Relaxed structures: amorphous SiO2/HfO2 with an oxide layer of 50% C and 50% Cs

Each slab has the added oxide between SiO2 below and HfO2 above. Learned potentials melted, quenched and relaxed it. DFT then relaxed only its middle, for up to 12 steps.

A slab (C4Cs4Hf24O106Si24), relaxed in r2SCAN:
162
Lattice="10.5 0 0 0 10.5 0 0 0 30" pbc="T T F"
O 4.267 8.167 5.038
O 5.078 5.465 5.092
O 4.216 2.88 5.167
O 3.462 0.288 5.281
O 9.48 2.924 5.479
O 6.843 3.628 5.531
O 1.594 2.156 5.561
Si 5.203 6.975 5.718
O 1.657 8.867 5.678
Si 3.172 1.799 5.838
Si 5.261 3.991 5.792
O 6.788 7.422 5.82
Si 3.259 9.254 5.789
O 10.28 0.239 5.914
O 8.656 5.58 6.001
O 9.494 8.159 6.05
Si 0.085 1.847 6.11
Si 8.335 3.964 6.106
Si 0.212 9.227 6.401
Si 8.275 7.118 6.482
O 4.516 6.729 7.157
O 3.427 1.845 7.449
O 4.916 3.97 7.404
O 3.715 9.208 7.359
O 0.013 2.103 7.711
O 8.313 3.641 7.686
O 0.502 9.185 8.019
O 8.092 7.309 8.102
Si 3.869 7.798 8.157
Si 4.4 2.756 8.377
Si 9.313 2.744 8.58
O 2.362 7.375 8.585
O 5.733 1.923 8.772
O 8.434 1.521 9.118
Si 1.026 8.125 9.128
O 10.355 7.024 9.421
O 4.832 7.882 9.494
Si 8.745 7.173 9.569
Si 6.923 1.428 9.662
O 9.945 3.676 9.743
O 3.56 2.966 9.753
O 6.748 10.359 9.906
O 7.989 5.931 10.317
O 1.366 8.955 10.443
O 8.491 8.508 10.469
O 2.792 0.562 10.883
O 6.832 2.334 10.976
Si 2.971 2.2 11.142
Si 5.039 7.909 11.12
Si 7.436 9.541 11.098
O 1.411 2.849 11.3
Si 10.476 3.554 11.274
Si 2.409 9.62 11.477
O 5.71 6.439 11.578
O 3.634 8.514 11.664
Si 7.244 5.86 11.772
O 6.186 8.839 11.799
O 9.299 2.72 12.04
O 10.447 4.981 12.077
O 8.148 0.078 12.157
Si 7.697 2.849 12.196
O 3.799 2.462 12.421
O 7.162 4.36 12.441
O 0.377 7.446 12.632
O 8.329 6.578 12.768
O 1.648 9.696 12.936
Cs 3.324 5.045 12.984
Si 9.919 6.203 13.025
C 8.019 0.583 13.405
O 7.45 1.8 13.464
Si 1.182 8.346 13.732
O 2.514 7.507 14.161
O 4.74 7.335 14.313
O 8.414 0.011 14.378
O 10.117 5.942 14.614
C 3.761 8.06 14.569
O 0.202 8.47 15.018
O 3.707 9.165 15.12
Cs 2.157 1.123 15.604
Si 10.23 7.087 15.856
Cs 6.854 4.908 16.101
Cs 6.643 8.959 16.055
O 1.935 4.353 16.17
C 2.714 5.191 16.4
O 3.579 5.969 16.494
O 8.832 7.139 16.648
O 4.486 2.772 16.823
O 0.722 6.744 17.055
O 4.849 0.564 17.183
C 5.061 1.807 17.406
O 5.831 2.141 18.415
Hf 9.774 6.844 18.622
O 0.342 1.615 18.795
O 0.271 4.916 18.808
O 8.313 5.041 18.789
O 5.52 5.203 18.792
O 5.49 8.5 18.789
O 0.26 8.804 18.766
O 8.339 1.615 18.905
O 3.025 5.123 18.946
O 3.005 8.565 18.868
O 8.286 8.756 18.855
O 3.246 1.615 19.001
Hf 4.219 10.183 19.113
Hf 4.29 3.513 19.232
Hf 9.623 3.33 19.292
Hf 4.305 6.854 19.294
Hf 9.585 10.386 19.298
O 5.779 0.002 20.317
Hf 6.986 5.195 20.328
Hf 1.58 8.611 20.346
Hf 6.968 8.578 20.321
Hf 1.708 1.606 20.376
Hf 6.955 1.666 20.377
Hf 1.582 5.113 20.379
O 0.502 6.867 20.361
O 5.764 3.361 20.589
O 0.51 3.311 20.733
O 5.731 6.866 20.689
O 8.246 6.878 20.748
O 0.507 10.4 20.721
O 3.025 3.393 20.837
O 8.29 3.392 20.842
O 3.035 10.314 20.803
O 2.998 6.879 20.854
O 8.261 10.393 20.869
O 1.867 1.627 22.498
O 7.117 1.624 22.499
O 1.867 5.125 22.5
O 7.114 5.126 22.5
O 1.867 8.626 22.498
O 7.117 8.622 22.498
O 4.394 1.627 22.699
O 9.647 1.623 22.698
O 4.394 5.129 22.698
O 9.644 5.121 22.699
O 4.395 8.627 22.697
O 9.645 8.624 22.696
Hf 3.284 3.377 22.983
Hf 8.534 3.372 22.984
Hf 3.283 6.878 22.983
Hf 8.534 6.873 22.983
Hf 3.284 10.375 22.983
Hf 8.535 10.374 22.983
Hf 0.623 1.622 24.086
Hf 5.869 1.625 24.086
Hf 0.62 5.121 24.086
Hf 5.869 5.126 24.087
Hf 0.619 8.622 24.085
Hf 5.872 8.625 24.085
O 1.918 3.374 24.456
O 4.724 3.378 24.511
O 7.165 3.374 24.455
O 9.977 3.371 24.511
O 1.918 6.876 24.457
O 4.727 6.879 24.51
O 7.168 6.877 24.458
O 9.977 6.872 24.508
O 1.918 10.374 24.456
O 4.726 10.375 24.51
O 7.167 10.377 24.455
O 9.977 10.372 24.51

A slab (C4Cs4Hf24O106Si24), relaxed in r2SCAN:
162
Lattice="10.5 0 0 0 10.5 0 0 0 31" pbc="T T F"
O 6.141 0.869 5.493
O 4.824 8.987 5.614
O 6.362 3.542 5.72
O 5.346 5.989 5.671
O 8.602 1.873 5.78
O 3.577 0.885 6.114
Si 7.016 2.098 6.12
Si 4.957 0.007 6.221
O 10.083 3.88 6.243
O 0.947 1.643 6.254
O 1.465 5.712 6.348
O 9.335 6.486 6.304
Si 5.143 7.518 6.281
Si 9.977 2.309 6.589
Si 5.979 4.816 6.65
Si 10.425 5.354 6.8
O 6.708 7.78 6.761
Si 2.174 0.802 6.934
O 1.809 9.721 6.906
O 3.753 7.246 7.144
Si 7.979 6.825 7.18
O 7.331 5.355 7.369
Si 2.366 6.455 7.498
O 6.782 2.084 7.733
O 5.356 10.391 7.819
O 5.014 4.557 7.93
O 1.222 7.476 8.044
O 9.706 1.882 8.136
Si 1.21 9.049 8.253
O 10.347 5.186 8.415
O 2.41 1.189 8.53
O 8.545 7.534 8.499
O 10.334 9.829 8.529
Si 6.513 0.741 8.59
O 2.702 5.34 8.625
O 7.905 10.429 8.608
Si 9.359 0.531 8.97
Si 4.13 4.897 9.246
O 2.153 9.312 9.54
Si 2.484 0.339 9.914
Si 10.343 5.327 10.001
O 6.213 1.186 10.103
O 3.987 3.53 10.133
Si 8.427 7.509 10.114
O 4.695 5.996 10.25
O 9.384 0.927 10.544
O 8.88 5.944 10.48
O 0.191 3.871 10.647
O 6.97 7.999 10.612
O 3.87 0.362 10.673
O 0.962 6.308 10.665
O 9.518 8.456 10.844
O 1.426 0.915 10.973
Si 5.249 0.792 11.324
O 4.32 8.136 11.274
Si 0 0.928 11.715
Si 5.846 8.39 11.735
Si 4.016 3.451 11.764
Si 4.376 6.466 11.841
Si 0.888 3.582 12.103
O 5.887 10.015 12.142
O 4.935 2.136 12.219
O 2.462 3.218 12.2
Si 1.264 6.403 12.26
O 4.617 4.794 12.414
O 2.839 6.545 12.52
Si 9.691 8.638 12.478
O 0.041 2.291 12.632
O 10.35 10.149 12.685
O 5.732 7.063 12.755
O 0.691 4.989 12.919
O 0.461 7.644 12.914
Cs 7.686 4.738 12.976
O 7.878 1.288 13.127
O 8.378 8.396 13.284
C 7.418 0.628 13.959
Cs 2.545 9.291 14.335
O 6.934 0.075 14.861
O 8.306 4.529 15.832
Cs 7.814 7.81 16.015
O 0.768 8.387 16.842
Cs 6.479 2.398 16.888
C 8.919 4.592 16.921
O 9.266 5.731 17.48
O 3.06 10.07 17.548
O 5.332 9.991 17.611
O 9.191 3.566 17.671
O 9.675 9.69 17.742
C 0.244 8.952 17.774
C 4.165 9.667 17.985
O 0.765 8.883 19.061
O 4.125 8.96 19.135
O 0.766 3.719 19.432
O 7.316 3.744 19.441
Hf 9.396 4.893 19.434
O 7.569 1.021 19.468
O 4.096 3.753 19.477
O 0.633 6.175 19.539
O 7.556 9.027 19.497
O 0.581 0.905 19.557
O 4.093 0.923 19.644
O 4.075 6.248 19.563
O 7.503 6.214 19.573
Hf 9.235 10.28 19.735
Hf 5.928 10.239 19.839
Hf 2.299 10.327 19.757
Hf 2.355 4.909 19.923
Hf 5.801 4.96 19.988
Hf 0.563 2.392 20.989
Hf 7.571 2.438 20.998
O 9.322 3.521 21.032
Hf 0.566 7.529 20.985
Hf 4.06 7.603 21.029
Hf 7.63 7.59 20.981
Hf 4.085 2.382 21.051
O 2.334 8.787 21.059
O 9.461 8.793 21.076
O 5.729 8.777 21.194
O 9.299 1.03 21.448
O 2.353 3.534 21.372
O 5.79 3.556 21.429
O 9.348 6.286 21.431
O 2.314 1.01 21.457
O 5.886 1.014 21.462
O 2.337 6.257 21.499
O 5.808 6.293 21.523
O 0.579 2.166 23.147
O 4.073 2.169 23.145
O 7.581 2.166 23.144
O 0.578 7.415 23.142
O 4.073 7.418 23.142
O 7.581 7.416 23.139
O 0.584 4.888 23.338
O 4.081 4.892 23.337
O 7.583 4.89 23.331
O 0.582 10.139 23.336
O 4.081 10.143 23.336
O 7.582 10.141 23.337
Hf 2.331 0.76 23.629
Hf 5.832 0.758 23.628
Hf 9.333 0.757 23.629
Hf 2.331 6.009 23.628
Hf 5.833 6.008 23.623
Hf 9.334 6.007 23.625
Hf 0.582 3.422 24.731
Hf 4.081 3.425 24.728
Hf 7.583 3.424 24.724
Hf 0.581 8.671 24.727
Hf 4.081 8.674 24.726
Hf 7.582 8.67 24.725
O 2.33 2.133 25.101
O 5.831 2.133 25.096
O 9.332 2.13 25.099
O 2.329 7.382 25.097
O 5.832 7.382 25.091
O 9.331 7.379 25.094
O 2.334 4.575 25.158
O 5.835 4.574 25.151
O 9.331 4.573 25.154
O 2.333 9.824 25.155
O 5.831 9.822 25.154
O 9.332 9.821 25.156

A slab (C4Cs4Hf24O106Si24), relaxed in r2SCAN:
162
Lattice="10.5 0 0 0 10.5 0 0 0 30" pbc="T T F"
O 1.266 4.502 5.064
O 9.204 5.132 5.241
O 0.423 7.21 5.173
O 2.024 1.841 5.39
O 6.231 4.824 5.429
O 7.524 7.031 5.498
O 1.295 9.807 5.457
Si 0.225 5.643 5.629
O 9.134 9.117 5.612
O 6.347 9.361 5.579
O 3.734 3.728 5.773
Si 7.704 5.474 5.835
Si 2.143 3.384 5.893
Si 0.193 8.676 5.897
O 3.873 10.435 5.981
Si 2.305 0.413 6.123
Si 7.675 8.526 6.059
Si 4.957 4.532 6.457
Si 5.14 9.681 6.654
O 4.251 5.845 7.096
O 0.579 5.734 7.222
O 1.551 3.405 7.435
O 7.866 5.01 7.384
O 4.654 8.32 7.393
O 0.396 8.59 7.489
O 2.048 0.667 7.707
O 5.615 3.677 7.674
O 7.579 8.41 7.685
O 5.914 10.472 7.856
O 7.849 2.363 8.123
Si 7.139 3.821 8.203
Si 4.088 7.032 8.183
Si 1.022 4.642 8.347
O 2.556 7.418 8.534
Si 7.001 9.549 8.679
O 10.263 1.211 8.835
Si 1.189 8.236 8.837
O 10.123 3.893 8.939
Si 1.28 0.674 9.1
Si 9.307 2.483 9.158
O 4.777 6.493 9.51
O 1.922 5.058 9.591
O 0.16 7.214 9.602
O 7.2 4.385 9.7
O 5.921 8.891 9.716
O 1.33 9.631 9.662
O 8.191 9.948 9.744
O 2.063 1.642 10.135
O 9.023 2.417 10.793
Si 7.335 5.086 11.118
Si 4.69 6.548 11.122
Si 10.025 6.859 11.05
O 5.116 3.446 11.155
Si 1.969 5.185 11.222
O 8.773 5.817 11.172
Si 5.558 9.19 11.252
Si 8.4 9.46 11.316
O 4.945 0.141 11.496
O 3.405 5.746 11.625
O 6.178 6.107 11.571
O 9.478 8.286 11.576
Si 1.953 2.121 11.677
O 4.506 8.054 11.701
O 1.758 3.717 11.829
O 0.764 6.125 11.82
C 5.939 3.159 11.993
O 6.998 8.994 11.993
O 8.839 0.21 12.191
Si 9.478 1.67 12.186
O 7.091 3.841 12.207
O 0.581 1.493 12.257
O 3.179 1.667 12.6
Si 4.627 0.974 12.87
O 5.827 2.184 12.866
O 8.988 2.372 13.612
O 4.751 0.205 14.195
O 3.516 5.48 14.663
C 9.172 1.693 14.832
O 9.89 0.727 14.864
Cs 0.455 4.679 15.036
O 10.47 8.242 14.964
Cs 7.15 9.488 15.126
Cs 6.083 3.984 15.202
Cs 2.254 9.853 15.316
C 3.501 6.293 15.6
O 8.558 2.207 15.812
O 2.335 6.712 16.086
O 4.623 6.758 16.124
C 10.074 7.923 16.067
O 8.969 7.22 16.208
O 0.209 8.229 17.221
O 6.87 0.376 17.924
O 3.414 2.839 17.928
O 6.815 2.827 17.946
O 0.035 2.926 17.894
O 6.898 5.563 17.934
O 6.832 8.074 17.899
O 3.381 0.387 18.021
O 10.464 0.442 17.958
O 10.394 5.753 18.005
O 3.416 8.126 18.011
O 3.415 5.584 18.084
Hf 1.763 6.868 18.132
Hf 8.682 1.742 18.154
Hf 8.491 6.816 18.204
Hf 5.101 6.937 18.213
Hf 1.675 1.734 18.422
Hf 5.138 1.664 18.39
Hf 6.907 9.508 19.41
Hf 6.886 4.239 19.487
Hf 3.418 4.251 19.521
Hf 10.428 4.328 19.46
O 1.503 8.398 19.527
O 8.766 8.394 19.455
Hf 3.384 9.491 19.483
Hf 10.391 9.617 19.455
O 8.683 3.136 19.604
O 5.162 8.412 19.723
O 1.664 3.13 19.835
O 5.145 3.09 19.806
O 5.17 0.406 19.947
O 8.65 0.456 19.866
O 5.194 5.645 19.919
O 8.626 5.63 19.925
O 1.654 5.66 19.913
O 1.644 0.419 19.973
O 3.407 4.518 21.599
O 6.911 4.51 21.602
O 10.407 4.513 21.599
O 3.402 9.764 21.598
O 6.908 9.761 21.604
O 10.399 9.764 21.602
O 3.407 1.788 21.8
O 6.908 1.785 21.807
O 10.405 1.789 21.802
O 3.405 7.041 21.784
O 6.904 7.035 21.792
O 10.402 7.038 21.788
Hf 1.654 0.674 22.088
Hf 5.155 0.674 22.094
Hf 8.656 0.671 22.095
Hf 1.654 5.923 22.076
Hf 5.153 5.921 22.082
Hf 8.654 5.919 22.082
Hf 3.408 3.26 23.184
Hf 6.909 3.256 23.189
Hf 10.409 3.259 23.186
Hf 3.403 8.504 23.178
Hf 6.905 8.502 23.182
Hf 10.403 8.503 23.181
O 1.656 4.549 23.55
O 1.658 2.108 23.615
O 5.157 2.108 23.621
O 8.659 2.106 23.623
O 5.154 4.548 23.554
O 8.659 4.547 23.557
O 1.655 7.353 23.604
O 5.152 7.353 23.608
O 8.654 7.351 23.609
O 1.65 9.793 23.553
O 5.15 9.792 23.556
O 8.653 9.791 23.562

A slab (C4Cs4Hf24O106Si24), relaxed in r2SCAN:
162
Lattice="10.5 0 0 0 10.5 0 0 0 31" pbc="T T F"
O 4.432 2.27 5.406
O 1.666 3.479 5.523
O 6.175 0.134 5.691
O 7.003 2.709 5.824
O 9.395 3.806 5.75
Si 5.783 1.675 6.133
Si 3.135 2.977 6.139
O 8.606 9.774 6.075
O 6.801 7.912 6.348
O 7.207 5.324 6.366
O 0.163 8.031 6.398
Si 0.353 3.848 6.474
Si 7.929 3.869 6.477
Si 7.053 9.508 6.518
O 0.58 0.2 6.632
O 3.737 4.37 6.704
Si 10.016 9.482 6.815
O 2.503 6.864 6.851
O 2.725 1.775 7.145
O 0.433 5.36 7.091
Si 6.63 6.561 7.253
Si 0.928 6.899 7.304
Si 3.577 5.791 7.45
O 5.041 6.431 7.542
Si 1.262 1.297 7.634
O 0.365 2.667 7.621
O 5.627 1.62 7.768
O 8.175 3.65 8.063
O 6.676 9.743 8.091
O 9.646 9.429 8.383
O 7.392 6.573 8.698
Si 6.426 0.661 8.825
O 2.892 5.455 8.882
O 0.65 7.372 8.859
O 1.536 0.612 9.063
O 7.923 1.244 9.088
Si 8.136 2.808 9.43
Si 10.264 8.538 9.562
Si 8.08 6.669 10.142
O 5.713 0.569 10.283
O 6.875 3.441 10.312
O 9.007 7.952 10.347
O 9.462 2.941 10.37
Si 3.144 5.588 10.432
O 4.757 5.7 10.42
O 9.006 5.409 10.474
Si 1.853 10.38 10.479
O 3.166 9.373 10.567
O 0.593 9.36 10.666
O 2.489 6.923 11.097
O 2.595 4.339 11.286
O 7.01 6.824 11.324
Si 9.362 4.165 11.437
O 1.938 0.941 11.671
Si 5.575 6.245 11.685
Si 3.307 8.185 11.699
Si 6.127 0.63 11.905
Si 6.643 3.562 11.929
O 4.732 7.523 12.208
O 7.538 0.146 12.312
O 0.161 4.529 12.273
O 5.895 2.235 12.433
O 8.163 3.817 12.501
O 5.803 4.857 12.535
Si 1.707 4.299 12.645
O 4.911 10.364 12.728
O 2.787 8.845 13.094
Si 1.558 1.289 13.246
Cs 9.46 8.664 13.286
O 1.854 2.897 13.386
O 0.195 0.77 13.747
O 2.317 5.416 13.653
Si 3.737 10.007 13.731
O 2.853 0.759 14.157
O 0.641 6.48 14.731
Cs 8.351 1.6 14.863
C 1.705 5.863 14.868
Cs 4.306 3.457 15.148
O 4.286 9.331 15.18
O 2.352 5.585 15.9
O 5.286 0.643 16.089
O 8.385 8.829 16.103
C 4.77 9.973 16.196
C 7.932 9.039 17.216
O 4.78 9.433 17.351
Cs 0.506 7.43 17.524
O 7.656 10.264 17.642
O 2.08 0.6 17.675
O 6.858 2.404 17.93
O 7.722 8.099 18.101
Hf 5.957 0.663 18.191
C 2.916 0.636 18.53
O 3.951 1.519 18.556
O 9.513 3.56 18.757
Hf 7.787 2.974 19.602
O 2.95 10.288 19.588
O 5.819 9.603 19.817
O 9.11 6.964 20.013
O 2.56 7.297 19.962
O 9.159 1.456 20.078
O 5.977 1.603 20.119
O 5.645 7.029 20.067
Hf 7.443 8.004 20.099
O 2.197 2.295 20.302
Hf 0.163 3.055 20.27
Hf 4.095 8.474 20.323
Hf 4.249 2.856 20.37
O 6.114 4.119 20.393
O 0.814 4.871 20.79
O 8.928 3.956 21.199
O 3.76 4.637 21.215
O 0.635 9.915 21.338
O 7.788 9.525 21.426
Hf 2.201 0.556 21.54
Hf 2.242 6.099 21.485
Hf 6.005 0.291 21.641
Hf 5.617 5.676 21.563
Hf 9.468 5.836 21.553
Hf 9.377 0.336 21.678
O 4.01 9.776 21.818
O 4.191 1.814 22.02
O 7.46 6.677 21.972
O 0.448 1.843 22.096
O 4.088 7.083 22.077
O 7.542 1.529 22.177
O 0.558 6.999 22.173
O 2.297 0.547 23.733
O 9.305 0.547 23.733
O 5.799 0.551 23.733
O 2.296 5.797 23.734
O 5.795 5.8 23.732
O 9.305 5.799 23.733
O 2.297 3.076 23.929
O 5.793 3.078 23.926
O 9.294 3.076 23.931
O 2.293 8.325 23.932
O 5.793 8.327 23.929
O 9.291 8.325 23.931
Hf 0.545 1.962 24.216
Hf 4.045 1.964 24.216
Hf 7.543 1.966 24.217
Hf 0.543 7.213 24.219
Hf 4.042 7.215 24.218
Hf 7.542 7.214 24.219
Hf 2.296 4.549 25.318
Hf 5.794 4.55 25.316
Hf 9.297 4.549 25.317
Hf 2.294 9.8 25.318
Hf 5.794 9.8 25.318
Hf 9.294 9.799 25.318
O 0.546 0.593 25.691
O 4.044 0.595 25.689
O 7.546 0.594 25.687
O 0.546 3.403 25.74
O 4.046 3.403 25.742
O 7.542 3.404 25.742
O 0.547 5.844 25.693
O 4.044 5.845 25.691
O 7.545 5.843 25.688
O 0.542 8.653 25.743
O 4.045 8.655 25.743
O 7.54 8.653 25.745

A slab (C4Cs4Hf24O106Si24), relaxed in r2SCAN:
162
Lattice="10.5 0 0 0 10.5 0 0 0 30" pbc="T T F"
O 7.487 4.775 5.045
O 4.785 4.361 5.155
O 6.222 2.207 5.318
O 2.153 3.563 5.515
O 9.976 4.324 5.479
O 9.567 6.902 5.511
Si 6.265 3.812 5.604
O 1.538 8.068 5.731
O 0.274 1.742 5.804
Si 8.825 5.439 5.808
O 9.984 9.557 5.9
O 6.051 10.086 5.878
O 8.296 1.01 5.971
Si 0.625 3.317 6.049
Si 3.409 4.463 6.038
O 2.889 5.972 6.059
O 4.306 8.141 6.135
Si 10.488 8.053 6.249
Si 6.728 1.001 6.301
Si 9.77 0.587 6.392
Si 2.859 7.511 6.499
Si 5.507 8.925 6.881
O 6.395 3.799 7.224
O 8.242 5.737 7.295
O 6.797 7.999 7.319
O 0.604 3.731 7.603
O 3.838 4.085 7.572
O 6.477 1.127 7.929
O 0.049 7.833 7.9
O 9.853 0.628 7.999
Si 7.15 6.618 8.112
O 2.609 7.785 8.083
Si 5.287 4.387 8.234
O 4.895 9.647 8.199
O 5.663 5.964 8.3
O 1.679 10.304 8.942
Si 2.655 9.046 9.08
Si 6.289 10.473 9.081
Si 0.873 4.008 9.19
Si 9.792 7 9.207
O 7.732 9.672 9.199
Si 0.277 0.855 9.309
O 0.057 5.524 9.4
O 8.135 6.823 9.365
O 0.55 2.411 9.669
O 5.018 3.816 9.716
O 2.335 4.204 9.809
O 9.819 8.215 10.321
O 3.287 8.635 10.414
O 9.933 0.207 10.499
Si 8.79 9.526 10.486
O 5.896 0.276 10.581
Si 3.686 3.827 10.712
O 7.481 2.561 11.06
O 3.574 2.326 11.327
C 7.648 3.554 11.638
O 3.858 5.042 11.723
O 7.872 9.713 11.801
Si 3.749 8.818 12.015
O 5.339 8.85 12.084
O 0.196 4.036 12.183
O 7.818 4.573 12.168
Si 6.295 10.214 12.215
O 3.132 10.295 12.348
C 0.005 5.121 12.512
Si 3.815 1.29 12.601
O 3.174 7.487 12.69
O 5.394 1.01 12.818
O 10.298 6.217 12.799
Si 3.796 5.956 13.123
O 3.091 1.941 13.85
O 2.514 5.288 13.863
O 5.149 6.024 13.908
O 6.548 9.831 14.06
O 7.415 1.36 14.369
Cs 7.578 7.115 14.828
C 6.778 0.436 14.874
O 0.765 2.475 14.919
O 9.285 3.508 15.048
C 10.488 3.565 15.132
Si 2.37 2.184 15.29
Cs 10.001 10.309 15.292
O 0.605 4.717 15.392
Si 2.231 5.019 15.419
Cs 3.973 8.792 15.646
Cs 6.19 3.527 15.741
O 2.901 3.605 15.8
O 6.313 0.463 16.104
O 2.507 0.93 16.205
O 2.644 6.198 16.331
O 4.444 2.074 18.078
O 7.951 2.083 18.148
O 7.882 7.338 18.107
O 0.809 2.116 18.151
O 0.85 4.9 18.241
O 4.498 4.884 18.239
O 7.855 4.887 18.206
O 0.814 7.361 18.168
O 4.488 7.357 18.17
O 0.804 10.136 18.184
O 4.365 10.107 18.181
O 8.027 10.103 18.168
Hf 2.638 0.93 18.401
Hf 6.176 0.887 18.369
Hf 2.642 6.17 18.468
Hf 9.651 6.18 18.639
Hf 9.643 0.961 18.686
Hf 6.148 6.178 18.688
Hf 0.912 3.511 19.689
Hf 4.41 3.459 19.661
Hf 7.886 3.483 19.69
Hf 0.898 8.767 19.686
Hf 4.391 8.782 19.688
Hf 7.899 8.775 19.684
O 6.157 2.347 19.878
O 2.656 2.366 19.854
O 2.649 7.638 19.885
O 9.616 7.626 20.011
O 9.639 2.39 20.068
O 2.654 4.886 20.124
O 6.171 7.631 20.05
O 2.619 10.162 20.119
O 6.177 10.161 20.073
O 6.168 4.873 20.218
O 9.626 4.902 20.184
O 9.644 10.144 20.216
O 0.895 3.742 21.84
O 4.397 3.739 21.839
O 7.892 3.741 21.838
O 0.899 8.992 21.845
O 4.392 8.99 21.838
O 7.894 8.99 21.841
O 0.894 1.02 22.037
O 4.393 1.018 22.037
O 7.894 1.017 22.035
O 0.895 6.27 22.035
O 4.395 6.267 22.033
O 7.895 6.269 22.035
Hf 2.644 5.155 22.321
Hf 6.144 5.155 22.322
Hf 9.644 5.157 22.323
Hf 2.643 10.405 22.326
Hf 6.142 10.405 22.323
Hf 9.644 10.407 22.326
Hf 0.894 2.493 23.425
Hf 4.394 2.493 23.426
Hf 7.893 2.493 23.423
Hf 0.896 7.741 23.427
Hf 4.395 7.742 23.423
Hf 7.895 7.742 23.426
O 6.144 1.347 23.848
O 9.643 1.348 23.85
O 2.645 3.788 23.797
O 6.144 3.789 23.799
O 9.641 3.789 23.796
O 2.646 6.594 23.848
O 6.145 6.596 23.847
O 9.645 6.596 23.849
O 2.647 9.037 23.803
O 6.142 9.038 23.798
O 9.643 9.038 23.801
O 2.642 1.346 23.852

A slab (C4Cs4Hf24O106Si24), relaxed in r2SCAN:
162
Lattice="10.5 0 0 0 10.5 0 0 0 31" pbc="T T F"
O 8.751 1.072 5.492
O 0.899 1.515 5.609
O 9.747 3.645 5.7
O 7.981 8.925 5.77
O 6.188 0.344 5.97
O 3.649 1.097 6.024
O 9.071 6.394 5.976
Si 9.928 2.061 6.08
Si 7.746 10.481 6.21
O 7.373 4.471 6.349
Si 8.949 4.845 6.481
Si 2.13 1.106 6.608
Si 8.864 7.868 6.651
O 10.311 8.581 6.73
Si 5.07 1.144 6.822
O 5.533 2.681 6.989
O 1.906 10.106 7.184
Si 6.373 3.944 7.499
O 9.815 1.931 7.709
O 2.064 2.247 7.741
O 8.029 0.079 7.815
O 5.334 5.141 7.84
Si 0.784 9.171 7.867
O 9.45 4.824 8.038
O 8.181 7.773 8.136
O 4.922 0.519 8.322
Si 9.256 0.728 8.648
O 1.421 7.861 8.553
O 7.304 3.575 8.793
O 10.433 10.126 8.88
O 3.167 4.187 8.989
Si 4.35 5.271 9.109
Si 2.384 2.801 9.204
O 3.718 6.763 9.188
Si 8.519 4.523 9.336
O 3.206 9.533 9.291
Si 2.746 8.027 9.503
Si 8.04 7.477 9.709
Si 4.234 0.392 9.8
O 7.898 5.896 9.881
O 3.044 1.546 9.995
O 8.74 1.254 10.067
O 1.107 3.151 10.14
O 5.237 4.937 10.418
O 9.327 8.111 10.506
O 5.422 1.525 10.578
O 6.745 7.962 10.623
O 9.319 4.065 10.675
O 4.674 9.781 11.002
O 2.286 7.738 11.057
Si 0.152 3.464 11.366
Si 8.799 1.193 11.661
Si 5.145 4.826 12.002
Si 9.387 8.631 12.04
Si 5.818 1.812 12.079
O 10.055 2.147 12.165
Si 6.628 7.587 12.209
O 9.062 10.2 12.206
O 7.43 1.664 12.358
O 3.585 5.022 12.407
O 0.931 4.394 12.512
O 5.557 3.367 12.568
O 6.104 6.057 12.578
Si 1.938 8.1 12.566
Si 4.559 9.715 12.56
O 0.36 8.489 12.703
O 8.178 7.761 12.784
O 5.628 8.567 13.042
O 4.992 0.724 13.114
O 3.056 9.212 13.105
Si 2.214 5.142 13.239
O 2.011 6.742 13.49
O 2.631 4.506 14.735
Cs 9.826 1.949 15.127
Cs 8.747 6.075 15.164
O 7.662 8.802 15.54
O 6.963 3.57 15.579
O 1.281 10.362 15.731
O 0.673 4.516 15.927
Cs 4.101 1.556 16.007
C 1.899 4.363 15.991
Cs 4.299 7.031 16.24
C 7.246 9.506 16.44
O 7.641 0.29 16.593
C 6.643 3.837 16.727
C 1.221 9.846 16.844
O 2.614 4.043 17.004
O 6.383 4.983 17.236
O 6.372 9.125 17.351
O 0.086 9.484 17.402
O 2.329 9.665 17.56
O 6.487 2.852 17.665
Hf 7.652 1.258 18.349
O 9.148 2.439 18.334
O 4.405 2.916 19.126
O 4.4 5.502 19.095
O 1.305 2.659 19.18
O 0.991 5.158 19.212
O 8.125 7.673 19.189
O 1.168 7.792 19.219
O 4.521 8.345 19.302
Hf 9.904 8.916 19.297
Hf 6.061 4.308 19.38
O 8.095 4.771 19.447
Hf 6.516 9.055 19.438
O 8.331 10.207 19.396
O 5.946 0.544 19.54
Hf 2.761 4.147 19.486
Hf 9.955 3.848 19.585
Hf 2.641 9.226 19.572
O 0.708 10.253 20.042
O 3.131 0.395 20.535
Hf 4.71 1.71 20.692
Hf 1.264 1.512 20.791
Hf 8.152 6.425 20.813
Hf 1.047 6.538 20.818
Hf 4.49 6.793 20.757
O 6.22 5.697 20.879
O 6.228 2.997 21.024
O 2.832 5.528 21.021
O 9.867 5.408 21.108
O 10.085 2.683 21.177
O 2.902 2.876 21.221
O 9.857 7.982 21.157
O 6.347 8.185 21.218
O 2.797 8.056 21.252
O 8.133 1.649 22.881
O 1.128 1.655 22.882
O 4.629 1.65 22.88
O 1.135 6.906 22.887
O 4.627 6.899 22.885
O 8.129 6.9 22.882
O 1.131 4.183 23.073
O 4.63 4.176 23.077
O 8.132 4.176 23.076
O 1.132 9.432 23.076
O 4.63 9.425 23.079
O 8.132 9.426 23.077
Hf 2.878 3.065 23.363
Hf 6.38 3.063 23.364
Hf 9.882 3.064 23.366
Hf 2.88 8.313 23.371
Hf 6.38 8.312 23.368
Hf 9.883 8.315 23.367
Hf 1.132 0.401 24.466
Hf 4.631 0.399 24.465
Hf 8.133 0.399 24.465
Hf 1.131 5.649 24.468
Hf 4.63 5.648 24.468
Hf 8.131 5.647 24.466
O 2.879 1.694 24.835
O 6.38 1.691 24.837
O 9.879 1.692 24.841
O 2.881 6.942 24.847
O 6.379 6.941 24.84
O 9.878 6.941 24.838
O 2.879 4.5 24.892
O 6.381 4.5 24.89
O 9.883 4.5 24.894
O 2.881 9.753 24.895
O 6.381 9.751 24.891
O 9.882 9.75 24.893
